Relaxed structures: C2/m MgV2O6(001) on P3221 SiO2(10-11)

4 cells of MgV2O6(001) on 2 of SiO2(10-11), with [130] along [2-1-1-3]; the film is strained by +4.8% and −0.8% in the plane and −1.5% along its normal. The learned potential PET-MAD placed the film on the substrate, for up to three pairs of terminations. DFT then relaxed up to 6 Å on each side of the interface, with the rest of the substrate held and the rest of the film rigid, and the same atoms of each slab alone.

The interface (12 Mg, 144 O, 36 Si and 24 V atoms), relaxed in r2SCAN+rVV10:
216
Lattice="2.437 6.8404 0 -9.748 0 0 0 0 51.2" pbc="T T F"
O -6.531 0.142 6.849
O -1.657 0.142 6.849
O -6.568 5.485 6.995
O -1.694 5.485 6.995
Si -2.732 6.693 7.459
Si 2.142 6.693 7.459
O -8.046 3.316 7.58
O -3.172 3.316 7.58
Si -6.868 4.304 8.038
Si -1.994 4.304 8.038
O -9.238 1.047 8.193
O -4.364 1.047 8.193
Si -4.204 2.579 8.586
Si 0.67 2.579 8.586
O -5.615 3.442 8.603
O -0.741 3.442 8.603
O -7.765 5.482 9.037
O -2.891 5.482 9.037
O -8.293 2.608 10.035
O -3.419 2.608 10.035
O -6.335 0.697 10.406
O -1.461 0.697 10.406
Si -3.702 5.924 10.427
Si 1.172 5.924 10.427
O -5.158 5.261 10.629
O -0.284 5.261 10.629
Si -7.229 1.904 11.045
Si -2.355 1.904 11.045
O -6.204 3.045 11.624
O -1.33 3.045 11.624
O -7.618 5.372 11.603
O -2.744 5.372 11.603
Si -6.179 4.657 11.751
Si -1.305 4.657 11.751
O -8.073 1.264 12.261
O -3.199 1.264 12.261
O -5.636 5.041 13.219
O -0.762 5.041 13.219
Si -8.616 1.648 13.729
Si -3.742 1.648 13.729
O -5.219 1.033 13.924
O -0.345 1.033 13.924
O -3.767 3.26 13.856
O 1.107 3.26 13.856
Si -4.701 4.455 14.401
Si 0.173 4.455 14.401
O -7.656 1.036 14.878
O -2.782 1.036 14.878
O -3.767 5.65 14.946
O 1.107 5.65 14.946
Si -6.179 0.421 15.072
Si -1.305 0.421 15.072
O -5.636 3.869 15.582
O -0.762 3.869 15.582
O -5.636 0.805 16.541
O -0.762 0.805 16.541
Si -6.179 4.253 17.051
Si -1.305 4.253 17.051
O -7.656 3.638 17.246
O -2.782 3.638 17.246
O -6.204 5.864 17.177
O -1.33 5.864 17.177
Si -9.575 0.219 17.722
Si -4.701 0.219 17.722
O -5.219 3.641 18.199
O -0.345 3.641 18.199
O -8.641 1.414 18.267
O -3.767 1.414 18.267
Si -8.616 3.026 18.394
Si -3.742 3.026 18.394
O -3.199 6.474 18.904
O 1.675 6.474 18.904
O -8.073 3.41 19.862
O -3.199 3.41 19.862
Si -1.226 0.062 20.383
O -1.204 1.683 20.397
Si -3.726 6.823 20.4
O -6.314 1.583 20.573
O -0.268 6.321 20.61
O -5.143 6.115 20.692
Si -2.157 2.847 20.975
Si -7.227 2.806 21.083
O -1.251 4.064 21.512
O -2.691 6.305 21.52
O 2.165 6.308 21.548
O -6.274 3.967 21.655
Si -1.232 5.668 21.725
Si -6.17 5.57 21.818
O -2.964 2.144 22.194
O -8.288 2.339 22.219
O -0.716 6.005 23.213
O -5.704 5.855 23.345
O -3.6 4.287 23.463
Si -3.62 2.674 23.563
O -5.102 2.059 23.704
Si -8.599 2.798 23.737
O 1.281 4.402 23.894
O -0.326 2.4 24.231
Si -4.506 5.338 24.316
Si 0.312 5.599 24.39
O -7.532 2.047 24.667
O -3.623 6.644 24.668
O -1.203 0.03 24.766
Si -6.059 1.407 24.811
O -2.818 2.175 24.882
Si -1.346 1.59 25.175
O -4.955 4.478 25.625
O -0.539 5.168 25.697
O -5.709 1.795 26.359
O -8.316 0.469 26.715
O -1.065 1.675 26.784
O -2.829 5.229 27.108
V -4.261 4.296 27.311
V -7.179 1.673 27.391
V -1.101 5.51 27.352
V -0.163 0.291 27.527
O 1.392 5.715 27.59
O -7.869 3.108 27.748
O -3.571 0.196 27.913
O -5.245 5.217 28.209
O -3.751 2.999 28.316
O -0.753 4.393 28.582
O -6.548 1.1 28.829
O -9.514 0.571 29.071
Mg -4.553 1.361 29.348
Mg 1.279 4.436 29.263
Mg -1.756 2.969 29.57
Mg -5.26 6.436 29.766
O -2.662 1.247 30.224
O -3.222 6.079 30.227
O 0.39 2.813 30.283
O -6.514 4.582 30.263
O 0.821 5.782 31.03
O -5.207 2.383 31.07
O -2.137 3.94 31.283
O -8.196 0.593 31.369
V -2.27 0.347 31.606
V -5.954 3.775 31.609
V -8.963 2.048 31.709
V -2.85 5.411 31.686
O -0.873 1.42 32.193
O -7.574 3.13 32.193
O -4.528 4.84 32.193
O -1.482 6.55 32.193
O -6.132 0.14 32.933
O -3.086 1.85 32.933
O -0.04 3.56 32.933
O -6.741 5.27 32.933
V -4.738 1.25 33.456
V -1.691 2.96 33.456
V 1.355 4.67 33.456
V -5.347 6.38 33.456
O -8.481 1.015 33.869
O -5.435 2.725 33.869
O -2.389 4.435 33.869
O 0.658 6.145 33.869
O -4.354 0.476 34.894
O -1.308 2.186 34.894
O -8.009 3.896 34.894
O -4.963 5.606 34.894
Mg -2.29 0.299 35.556
Mg -8.992 2.01 35.556
Mg -5.946 3.72 35.556
Mg -2.899 5.43 35.556
O -0.221 0.122 36.219
O -6.923 1.832 36.219
O -3.877 3.542 36.219
O -0.83 5.252 36.219
O -2.793 1.294 37.248
O 0.253 3.004 37.248
O -6.449 4.714 37.248
O -3.403 6.424 37.248
V -6.539 1.06 37.656
V -3.493 2.77 37.656
V -0.446 4.48 37.656
V -7.148 6.191 37.656
O -8.192 0.459 38.181
O -5.146 2.17 38.181
O -2.099 3.88 38.181
O 0.947 5.59 38.181
O -0.657 0.889 38.92
O -7.359 2.599 38.92
O -4.313 4.309 38.92
O -1.266 6.019 38.92
V -2.308 0.276 39.455
V -9.01 1.986 39.455
V -5.963 3.696 39.455
V -2.917 5.406 39.455
O -6.076 0.012 39.889
O -3.03 1.722 39.889
O 0.016 3.432 39.889
O -6.685 5.142 39.889
O -8.605 1.22 40.875
O -5.559 2.93 40.875
O -2.513 4.64 40.875
O 0.534 6.35 40.875
Mg -6.572 1.036 41.574
Mg -3.526 2.746 41.574
Mg -0.48 4.456 41.574
Mg -7.181 6.167 41.574
O -4.58 0.943 42.342
O -1.534 2.653 42.342
O 1.513 4.363 42.342
O -5.189 6.073 42.342
O -0.358 0.433 43.192
O -7.06 2.143 43.192
O -4.013 3.853 43.192
O -0.967 5.563 43.192
V -4.131 0.082 43.705
V -1.085 1.792 43.705
V -7.787 3.503 43.705
V -4.741 5.213 43.705
O -2.715 1.135 44.346
O 0.332 2.845 44.346
O -6.37 4.555 44.346
O -3.324 6.265 44.346

The strained slab of C2/m MgV2O6(001) alone (12 Mg, 72 O and 24 V atoms), relaxed in r2SCAN+rVV10:
108
Lattice="2.437 6.8404 0 -9.748 0 0 0 0 30.72" pbc="T T F"
O -8.564 1.168 6.587
O -5.518 2.878 6.587
O -2.472 4.589 6.587
O 0.574 6.299 6.587
V -0.453 0.516 7.22
V -7.155 2.226 7.22
V -4.109 3.937 7.22
V -1.062 5.646 7.22
O -4.226 0.17 7.726
O -1.18 1.88 7.726
O -7.882 3.59 7.726
O -4.836 5.3 7.726
O -6.709 1.379 8.59
O -3.662 3.088 8.59
O -0.616 4.799 8.59
O -7.318 6.509 8.591
Mg -4.705 1.281 9.347
Mg -1.659 2.99 9.347
Mg 1.388 4.701 9.347
Mg -5.314 6.411 9.347
O -2.675 1.091 10.045
O 0.372 2.801 10.045
O -6.33 4.512 10.046
O -3.284 6.222 10.045
O -8.246 0.584 11.034
O -5.2 2.294 11.034
O -2.154 4.005 11.034
O 0.892 5.715 11.034
V -2.264 0.324 11.465
V -8.966 2.034 11.465
V -5.92 3.744 11.465
V -2.873 5.454 11.465
O -0.873 1.42 11.997
O -7.575 3.131 11.997
O -4.529 4.841 11.997
O -1.482 6.551 11.997
O -6.133 0.14 12.736
O -3.086 1.85 12.736
O -0.04 3.56 12.736
O -6.742 5.27 12.736
V -4.738 1.25 13.26
V -1.692 2.96 13.26
V 1.354 4.67 13.26
V -5.347 6.38 13.26
O -8.482 1.015 13.673
O -5.436 2.725 13.673
O -2.389 4.435 13.673
O 0.657 6.145 13.673
O -4.354 0.476 14.698
O -1.308 2.186 14.698
O -8.01 3.896 14.698
O -4.964 5.606 14.698
Mg -2.291 0.3 15.36
Mg -8.992 2.01 15.36
Mg -5.946 3.72 15.36
Mg -2.9 5.43 15.36
O -0.222 0.122 16.023
O -6.923 1.832 16.023
O -3.877 3.542 16.023
O -0.831 5.253 16.023
O -2.794 1.294 17.051
O 0.252 3.004 17.051
O -6.449 4.714 17.051
O -3.403 6.424 17.051
V -6.539 1.06 17.46
V -3.493 2.771 17.46
V -0.447 4.481 17.46
V -7.149 6.191 17.46
O -8.192 0.46 17.985
O -5.146 2.17 17.985
O -2.1 3.88 17.985
O 0.946 5.59 17.985
O -0.658 0.889 18.724
O -7.359 2.599 18.724
O -4.313 4.309 18.724
O -1.267 6.02 18.724
V -2.308 0.276 19.259
V -9.01 1.986 19.259
V -5.964 3.696 19.259
V -2.918 5.406 19.259
O -6.077 0.012 19.692
O -3.03 1.722 19.692
O 0.016 3.433 19.692
O -6.686 5.143 19.692
O -8.606 1.22 20.679
O -5.559 2.93 20.679
O -2.513 4.64 20.679
O 0.533 6.351 20.679
Mg -6.573 1.036 21.378
Mg -3.526 2.747 21.378
Mg -0.48 4.457 21.378
Mg -7.182 6.167 21.378
O -4.58 0.943 22.145
O -1.534 2.653 22.145
O 1.512 4.363 22.145
O -5.19 6.073 22.145
O -0.358 0.433 22.996
O -7.06 2.143 22.996
O -4.014 3.853 22.996
O -0.968 5.563 22.996
V -4.132 0.083 23.509
V -1.086 1.793 23.509
V -7.787 3.503 23.509
V -4.741 5.213 23.509
O -2.715 1.135 24.15
O 0.331 2.845 24.15
O -6.371 4.555 24.15
O -3.324 6.265 24.15

The interface (12 Mg, 144 O, 36 Si and 24 V atoms), relaxed in r2SCAN+rVV10:
216
Lattice="2.437 6.8404 0 -9.748 0 0 0 0 53.76" pbc="T T F"
O -5.492 2.595 7.26
O -0.618 2.595 7.26
Si -6.115 3.105 8.553
Si -1.241 3.105 8.553
O -6.097 4.836 8.753
O -1.223 4.836 8.753
O -7.676 2.795 8.941
O -2.802 2.795 8.941
Si -6.719 5.871 9.716
Si -1.845 5.871 9.716
O -8.597 0.482 9.812
O -3.723 0.482 9.812
O -5.29 2.668 9.949
O -0.416 2.668 9.949
Si -8.653 2.146 10.003
Si -3.78 2.146 10.003
O -3.141 5.514 10.558
O 1.733 5.514 10.558
O -8.117 2.411 11.51
O -3.243 2.411 11.51
Si -3.751 5.906 12.032
Si 1.123 5.906 12.032
O -6.204 0.659 12.135
O -1.33 0.659 12.135
O -5.261 5.304 12.127
O -0.387 5.304 12.127
Si -7.153 1.862 12.661
Si -2.279 1.862 12.661
O -7.673 5.252 13.148
O -2.799 5.252 13.148
O -6.204 3.045 13.207
O -1.33 3.045 13.207
Si -6.179 4.657 13.333
Si -1.305 4.657 13.333
O -8.073 1.264 13.843
O -3.199 1.264 13.843
O -5.636 5.041 14.801
O -0.762 5.041 14.801
Si -8.616 1.648 15.311
Si -3.742 1.648 15.311
O -3.767 3.26 15.438
O 1.107 3.26 15.438
O -5.219 1.033 15.506
O -0.345 1.033 15.506
Si -4.701 4.455 15.983
Si 0.173 4.455 15.983
O -7.656 1.036 16.46
O -2.782 1.036 16.46
O -3.767 5.65 16.528
O 1.107 5.65 16.528
Si -6.179 0.421 16.655
Si -1.305 0.421 16.655
O -5.636 3.869 17.165
O -0.762 3.869 17.165
O -5.636 0.805 18.123
O -0.762 0.805 18.123
Si -6.179 4.253 18.633
Si -1.305 4.253 18.633
O -7.656 3.638 18.828
O -2.782 3.638 18.828
O -6.204 5.864 18.76
O -1.33 5.864 18.76
Si -9.575 0.219 19.305
Si -4.701 0.219 19.305
O -8.641 1.414 19.85
O -3.767 1.414 19.85
O -5.219 3.641 19.781
O -0.345 3.641 19.781
Si -8.616 3.026 19.976
Si -3.742 3.026 19.976
O -3.199 6.474 20.486
O 1.675 6.474 20.486
O -8.073 3.41 21.445
O -3.199 3.41 21.445
Si -6.224 0 21.935
Si -1.303 0.064 21.955
O -1.267 1.674 21.998
O -5.234 6.165 21.973
O -6.243 1.582 22.159
O -0.38 6.383 22.285
Si -2.21 2.841 22.59
Si -7.185 2.819 22.662
O -6.2 4.018 23.074
O -1.278 4.069 23.062
O 2.116 6.284 23.074
Si -6.182 5.611 23.182
O -2.887 6.191 23.305
Si -1.197 5.617 23.457
O -3.145 2.238 23.736
O -8.164 2.309 23.814
O -5.377 6.051 24.508
Si -3.833 5.88 24.894
O -0.739 5.878 24.953
Si -3.686 2.787 25.175
O -3.38 4.395 25.163
O -5.265 2.528 25.253
Si -8.571 2.823 25.327
O 1.392 4.44 25.289
O -0.357 2.458 25.611
O -5.808 0.115 25.91
Si 0.489 5.561 26.094
O -1.152 0.108 26.271
O -7.602 2.05 26.341
O -2.848 2.08 26.308
Si -6.032 1.664 26.441
Si -1.317 1.679 26.698
O 0.055 4.926 27.485
O -5.326 1.89 27.788
O -1.058 2.109 28.196
O -7.069 5.344 28.778
O -6.735 0.024 28.894
V 0.968 4.983 29.14
O -3.599 1.801 29.419
V -5.407 1.214 29.578
V -2.15 2.614 29.637
V -5.748 6.255 29.662
O -2.463 4.217 29.875
O 0.353 6.258 29.929
O 0.831 3.674 30.143
O -6.146 2.496 30.236
O -8.893 0.73 30.282
O -4.864 0.21 30.835
O -5.225 5.264 30.926
O -1.56 1.987 31.082
Mg 0.416 2.146 31.585
Mg -3.184 5.255 31.557
Mg -2.718 0.232 31.66
Mg -6.076 3.606 31.869
O -7.379 1.885 32.412
O -4.132 3.384 32.371
O -1.192 5.194 32.359
O 1.762 6.739 32.385
O -3.78 6.415 33.259
O -3.137 1.172 33.417
O -0.064 2.99 33.351
O -6.779 4.613 33.405
V -6.93 0.995 33.762
V -3.818 2.639 33.842
V -0.803 4.423 33.791
V -7.508 6.086 33.803
O -8.552 0.356 34.331
O -5.506 2.066 34.331
O -2.46 3.776 34.331
O 0.587 5.487 34.331
O -1.018 0.786 35.07
O -7.719 2.496 35.07
O -4.673 4.206 35.07
O -1.627 5.916 35.07
V -2.669 0.186 35.594
V 0.377 1.896 35.594
V -6.325 3.606 35.594
V -3.278 5.316 35.594
O -3.366 1.661 36.006
O -0.32 3.371 36.006
O -7.022 5.081 36.006
O -3.976 6.791 36.006
O -8.987 1.122 37.031
O -5.941 2.832 37.031
O -2.895 4.542 37.031
O 0.152 6.252 37.031
Mg -6.923 0.946 37.694
Mg -3.877 2.656 37.694
Mg -0.831 4.366 37.694
Mg -7.533 6.076 37.694
O -4.854 0.768 38.356
O -1.808 2.478 38.356
O 1.238 4.189 38.356
O -5.464 5.899 38.356
O -0.725 0.23 39.385
O -7.427 1.94 39.385
O -4.38 3.65 39.385
O -1.334 5.36 39.385
V -1.424 1.706 39.794
V -8.126 3.417 39.794
V -5.08 5.127 39.794
V -2.033 6.837 39.794
O -3.077 1.106 40.318
O -0.031 2.816 40.318
O -6.732 4.526 40.318
O -3.686 6.236 40.318
O -5.29 1.535 41.057
O -2.244 3.245 41.057
O 0.802 4.955 41.057
O -5.9 6.666 41.057
V -6.941 0.922 41.592
V -3.895 2.632 41.592
V -0.849 4.342 41.592
V -7.55 6.052 41.592
O -0.961 0.658 42.026
O -7.663 2.369 42.026
O -4.617 4.079 42.026
O -1.571 5.789 42.026
O -6.536 0.156 43.012
O -3.49 1.866 43.012
O -0.444 3.576 43.012
O -7.146 5.286 43.012
Mg -1.457 1.682 43.712
Mg -8.159 3.393 43.712
Mg -5.113 5.103 43.712
Mg -2.066 6.813 43.712
O 0.535 1.589 44.479
O -6.167 3.299 44.479
O -3.12 5.009 44.479
O -0.074 6.719 44.479
O -4.991 1.079 45.329
O -1.945 2.789 45.329
O 1.101 4.499 45.329
O -5.6 6.209 45.329
V -8.765 0.729 45.842
V -5.718 2.439 45.842
V -2.672 4.149 45.842
V 0.374 5.859 45.842
O -0.646 0.071 46.484
O -7.348 1.781 46.484
O -4.301 3.491 46.484
O -1.255 5.201 46.484
